Relaxed surfaces of InSb8Si24 (P-3m1)

Miller indices refer to the conventional cell with roughly a = 7.8 Å, c = 16.1 Å. A slab's termination, or an adsorbate's site, needn't be the most stable one. Unless it was free, the lattice is the bulk crystal's, which may come from another functional.

A (0001) slab (2 In, 16 Sb and 48 Si atoms), relaxed in r2SCAN:
66
Lattice="7.8585 0 0 0 13.6113 0 0 0 30.1159" pbc="T T F"
In 0 0.088 7.217
Sb 1.975 5.685 9.546
Sb 5.884 5.685 9.546
Sb 0 9.08 9.546
Sb 3.929 9.065 9.52
Sb 3.929 2.276 9.567
Sb 1.936 12.501 9.61
Sb 5.923 12.501 9.61
Sb 0 2.263 9.655
Si 1.991 1.147 10.841
Si 5.868 1.147 10.841
Si 0 4.594 10.79
Si 3.929 4.551 10.793
Si 1.969 7.954 10.779
Si 5.89 7.954 10.779
Si 0 11.318 10.824
Si 3.929 11.316 10.772
Si 0 4.538 13.139
Si 3.929 4.539 13.137
Si 1.967 7.946 13.123
Si 5.892 7.946 13.123
Si 3.929 11.343 13.133
Si 1.971 1.133 13.177
Si 5.887 1.133 13.177
Si 0 11.339 13.161
Si 1.966 3.407 13.88
Si 5.892 3.407 13.88
Si 0 6.817 13.858
Si 3.929 6.811 13.864
Si 1.967 10.208 13.878
Si 5.891 10.208 13.878
Si 0 13.609 13.894
Si 3.929 13.602 13.9
Si 1.963 3.398 16.236
Si 5.896 3.398 16.236
Si 0 6.815 16.216
Si 3.929 6.808 16.222
Si 1.962 10.209 16.238
Si 5.897 10.209 16.238
Si 0 13.606 16.252
Si 3.929 13.6 16.258
Si 1.958 5.673 16.939
Si 5.901 5.673 16.939
Si 0 2.267 16.979
Si 3.929 2.268 16.977
Si 0 9.074 16.983
Si 3.929 9.078 16.955
Si 1.962 12.471 16.993
Si 5.896 12.471 16.993
Si 3.929 2.212 19.326
Si 0 2.254 19.323
Si 1.939 5.659 19.275
Si 5.92 5.659 19.275
Si 0 9.101 19.344
Si 3.929 9.099 19.292
Si 1.961 12.463 19.337
Si 5.898 12.463 19.337
Sb 0 4.529 20.549
Sb 3.929 4.543 20.461
Sb 1.994 7.916 20.506
Sb 5.865 7.916 20.506
Sb 1.954 1.121 20.57
Sb 5.904 1.121 20.57
Sb 3.929 11.337 20.57
Sb 0 11.352 20.596
In 3.929 6.717 22.899

A (20-21) slab (4 In, 32 Sb and 96 Si atoms), relaxed in r2SCAN with the first 49 atoms held:
132
Lattice="7.8585 0 0 3.9293 32.2774 0 0 0 27.4965" pbc="T T F"
Si 1.964 5.841 11.912
Si 5.895 5.841 11.912
Si 3.929 21.98 11.91
Si 7.859 21.977 11.91
Sb 3.929 1.398 12.106
Sb 7.859 1.351 12.103
Sb 5.888 17.534 12.116
Sb 9.829 17.534 12.116
Sb 3.929 12.635 12.216
Sb 7.859 12.588 12.213
Sb 5.888 28.729 12.203
Sb 9.829 28.729 12.203
Si 1.966 8.146 12.407
Si 5.893 8.146 12.407
Si 3.929 24.284 12.409
Si 7.859 24.287 12.409
Si 1.953 2.343 13.471
Si 5.905 2.343 13.471
Si 3.929 18.512 13.484
Si 7.859 18.477 13.49
Si 3.929 8.633 13.673
Si 7.859 8.611 13.669
Si 5.893 24.771 13.674
Si 9.824 24.771 13.674
In 7.859 30.842 13.823
Si 1.964 4.636 13.971
Si 5.895 4.636 13.971
Si 3.929 20.797 13.977
Si 7.859 20.775 13.973
Si 3.929 10.93 14.156
Si 7.859 10.895 14.162
Si 5.883 27.065 14.175
Si 9.834 27.065 14.175
Si 3.929 5.121 15.237
Si 7.859 5.123 15.236
Si 5.895 21.262 15.238
Si 9.822 21.262 15.238
Sb 1.959 0.678 15.442
Sb 5.9 0.678 15.442
Sb 3.929 16.819 15.432
Sb 7.859 16.772 15.429
Sb 1.959 11.873 15.529
Sb 5.9 11.873 15.529
Sb 7.859 28.01 15.539
Sb 3.929 28.056 15.542
Si 3.929 7.43 15.735
Si 7.859 7.428 15.736
Si 5.893 23.567 15.734
Si 9.824 23.567 15.734
Si 3.929 10.676 7.409
Si 7.859 21.65 7.464
Si 1.963 5.622 7.697
Si 5.896 5.622 7.697
Si 7.859 10.739 7.7
Si 5.908 26.903 7.701
Si 9.809 26.903 7.701
Sb 3.929 28.505 8.245
Sb 2.008 12.29 8.283
Sb 5.851 12.29 8.283
Si 3.929 21.719 8.252
Sb 7.859 28.528 8.278
Sb 1.95 3.01 8.424
Sb 5.908 3.01 8.424
Sb 7.859 19.073 8.418
Sb 3.929 19.11 8.454
In 7.859 0.405 8.602
Si 7.859 6.553 8.649
Si 6.018 22.682 8.627
Si 9.699 22.682 8.627
Si 3.929 6.564 8.652
Si 3.929 8.925 9.113
Si 7.859 8.876 9.189
Si 5.902 25.015 9.178
Si 9.815 25.015 9.178
In 7.859 14.56 9.337
Si 3.929 3.141 10.098
Si 5.924 19.286 10.129
Si 9.793 19.286 10.129
Si 7.859 3.187 10.161
Si 1.983 9.299 10.416
Si 5.875 9.299 10.416
Si 3.929 25.434 10.417
Si 7.859 25.453 10.431
Si 3.929 5.388 10.705
Si 7.859 5.428 10.721
Si 5.889 21.528 10.712
Si 9.828 21.528 10.712
Si 3.929 27.757 10.744
Si 1.979 11.6 10.816
Si 5.88 11.6 10.816
Si 7.859 27.762 10.779
Si 5.907 17.797 16.833
Si 9.81 17.797 16.833
Si 3.929 1.65 16.867
Si 7.859 1.656 16.909
Si 1.959 7.879 16.934
Si 5.899 7.879 16.934
Si 3.929 24.04 16.925
Si 7.859 24.03 16.93
Si 3.929 3.958 17.213
Si 7.859 3.979 17.228
Si 5.907 20.098 17.224
Si 9.81 20.098 17.224
Si 1.996 10.122 17.514
Si 5.862 10.122 17.514
Si 3.929 26.281 17.52
Si 7.859 26.266 17.555
In 3.929 14.858 18.385
Si 1.973 4.412 18.46
Si 5.886 4.412 18.46
Si 7.859 20.429 18.53
Si 3.929 20.481 18.47
Si 2.092 6.738 19.023
Si 5.766 6.738 19.023
Si 3.929 22.813 18.97
Si 7.859 22.787 18.972
Sb 3.929 10.338 19.226
Sb 7.859 10.302 19.187
Sb 5.885 26.475 19.232
Sb 9.832 26.475 19.232
Sb 3.929 0.876 19.37
Sb 7.859 0.889 19.406
Si 7.859 7.695 19.391
Sb 5.92 17.132 19.368
Sb 9.797 17.132 19.368
Si 5.898 23.862 19.682
Si 9.819 23.862 19.682
Si 1.974 2.503 19.898
Si 5.885 2.503 19.898
Si 3.929 18.685 20.052
Si 3.929 7.766 20.195
Si 7.859 18.71 20.266

A (0001) slab (1 In, 8 Sb and 24 Si atoms), relaxed in r2SCAN with the first 12 atoms held:
33
Lattice="7.8585 0 0 -3.9293 6.8057 0 0 0 27.7549" pbc="T T F"
Si 0 0 11.516
Si 3.929 0.001 11.518
Si 1.966 3.402 11.518
Si 5.893 3.402 11.518
Si 0 0 13.878
Si -1.964 3.403 13.876
Si 1.964 3.403 13.876
Si 0 6.804 13.876
Si 0 2.269 14.619
Si 3.929 2.269 14.596
Si -1.964 5.671 14.619
Si 1.964 5.671 14.619
Sb 0 2.268 7.206
Sb 3.929 2.269 7.209
Sb -1.965 5.672 7.206
Sb 1.965 5.672 7.206
Si 1.964 1.134 8.433
Si 5.895 1.134 8.433
Si 0 4.537 8.432
Si 3.929 4.538 8.433
Si 1.965 1.135 10.775
Si 5.893 1.135 10.775
Si 0 4.537 10.774
Si 3.929 4.537 10.775
Si 0 2.29 16.958
Si 3.929 2.269 16.972
Si -1.946 5.661 16.958
Si 1.946 5.661 16.958
Sb 1.938 1.119 18.178
Sb 5.921 1.119 18.178
Sb 0 4.537 18.227
Sb 3.929 4.568 18.178
In 0 0 20.564

A (02-21) slab (4 In, 32 Sb and 96 Si atoms), relaxed in r2SCAN with the first 42 atoms held:
132
Lattice="7.8585 0 0 -3.9293 32.2774 0 0 0 27.2535" pbc="T T F"
Sb 0 15.027 11.353
Sb 3.929 14.983 11.369
Sb -1.97 31.119 11.359
Sb 1.97 31.119 11.359
In 3.929 1.435 11.964
Sb 1.959 4.028 12.568
Sb 5.9 4.028 12.568
Sb 3.929 20.121 12.575
Sb 0 20.165 12.558
Si 3.929 7.746 12.924
Si 0 7.767 12.918
Si -1.965 23.884 12.923
Si 1.965 23.884 12.923
Si 0 5.483 13.411
Si 3.929 5.453 13.431
Si 1.964 11.015 13.378
Si 5.895 11.015 13.378
Si -1.976 21.588 13.412
Si 1.976 21.588 13.412
Si 0 27.157 13.378
Si 3.929 27.155 13.379
Si 3.929 14.244 13.842
Si 0 14.273 13.823
Si -1.976 30.416 13.842
Si 1.976 30.416 13.842
Si 1.966 8.711 13.876
Si 5.893 8.711 13.876
Si 0 24.847 13.876
Si 3.929 24.849 13.874
Si 0 11.981 14.33
Si 3.929 11.959 14.335
Si -1.965 28.12 14.331
Si 1.965 28.12 14.331
Sb 1.97 15.698 14.685
Sb 5.888 15.698 14.685
Sb 0 31.839 14.695
Sb 3.929 31.883 14.679
In 0 18.291 15.29
Sb 0 4.743 15.885
Sb 3.929 4.7 15.901
Sb -1.97 20.884 15.894
Sb 1.97 20.884 15.894
Si 1.968 7.962 7.41
Si 5.89 7.962 7.41
Si 0 24.147 7.378
Si 3.929 24.173 7.379
Si 0 9.22 7.633
Si 3.929 9.229 7.627
Si -1.953 25.422 7.613
Si 1.953 25.422 7.613
Sb 1.962 13.164 7.82
Sb 5.896 13.164 7.82
Sb 3.929 29.341 7.817
Sb 0 29.366 7.841
Si 0 11.474 7.997
Si 3.929 11.481 7.998
Si -1.956 27.669 7.99
Si 1.956 27.669 7.99
Sb -2.013 19.879 8.737
Sb 2.013 19.879 8.737
Sb 0 3.441 8.942
Sb 3.929 3.207 9.268
Si 1.982 7.041 9.626
Si 5.877 7.041 9.626
Si 0 23.22 9.591
Si 3.929 23.352 9.618
Si 1.944 4.682 10.017
Si 5.915 4.682 10.017
Si 0 20.864 10.008
Si 3.929 21.045 10.015
Si 0 10.34 10.148
In 3.929 17.997 10.136
Si -1.954 26.514 10.135
Si 1.954 26.514 10.135
Si 3.929 10.349 10.151
Si 1.943 13.538 10.441
Si 5.916 13.538 10.441
Si 3.929 29.652 10.431
Si 0 29.679 10.467
Si 0 7.968 10.571
Si 3.929 7.999 10.59
Si -1.939 24.174 10.587
Si 1.939 24.174 10.587
Si 1.968 11.287 11.086
Si 5.891 11.287 11.086
Si 0 27.438 11.088
Si 3.929 27.415 11.083
Si 1.961 8.44 16.168
Si 5.897 8.44 16.168
Si 0 24.566 16.165
Si 3.929 24.589 16.17
Si 0 11.728 16.663
Si 3.929 11.758 16.682
Si -1.939 27.829 16.667
Si 1.939 27.829 16.667
Si 1.987 6.188 16.812
Si 5.872 6.188 16.812
Si 0 22.324 16.787
Si 3.929 22.352 16.822
In 0 1.729 17.117
Si 0 9.377 17.102
Si 3.929 9.386 17.105
Si -1.954 25.489 17.118
Si 1.954 25.489 17.118
Si 1.986 15.045 17.236
Si 5.873 15.045 17.236
Si 3.929 30.959 17.239
Si 0 31.139 17.245
Si 1.948 12.685 17.627
Si 5.911 12.685 17.627
Si 3.929 28.651 17.635
Si 0 28.784 17.662
Sb 0 16.519 17.986
Sb 3.929 16.286 18.312
Sb -2.013 32.124 18.516
Sb 2.013 32.124 18.516
Si 0 8.245 19.256
Si 3.929 8.252 19.257
Si -1.956 24.335 19.263
Si 1.956 24.335 19.263
Sb 1.967 6.562 19.434
Sb 5.892 6.562 19.434
Sb 0 22.637 19.412
Sb 3.929 22.662 19.437
Si 0 10.497 19.626
Si 3.929 10.506 19.621
Si -1.953 26.582 19.641
Si 1.953 26.582 19.641
Si 1.961 11.764 19.844
Si 5.897 11.764 19.844
Si 3.929 27.831 19.875
Si 0 27.856 19.875
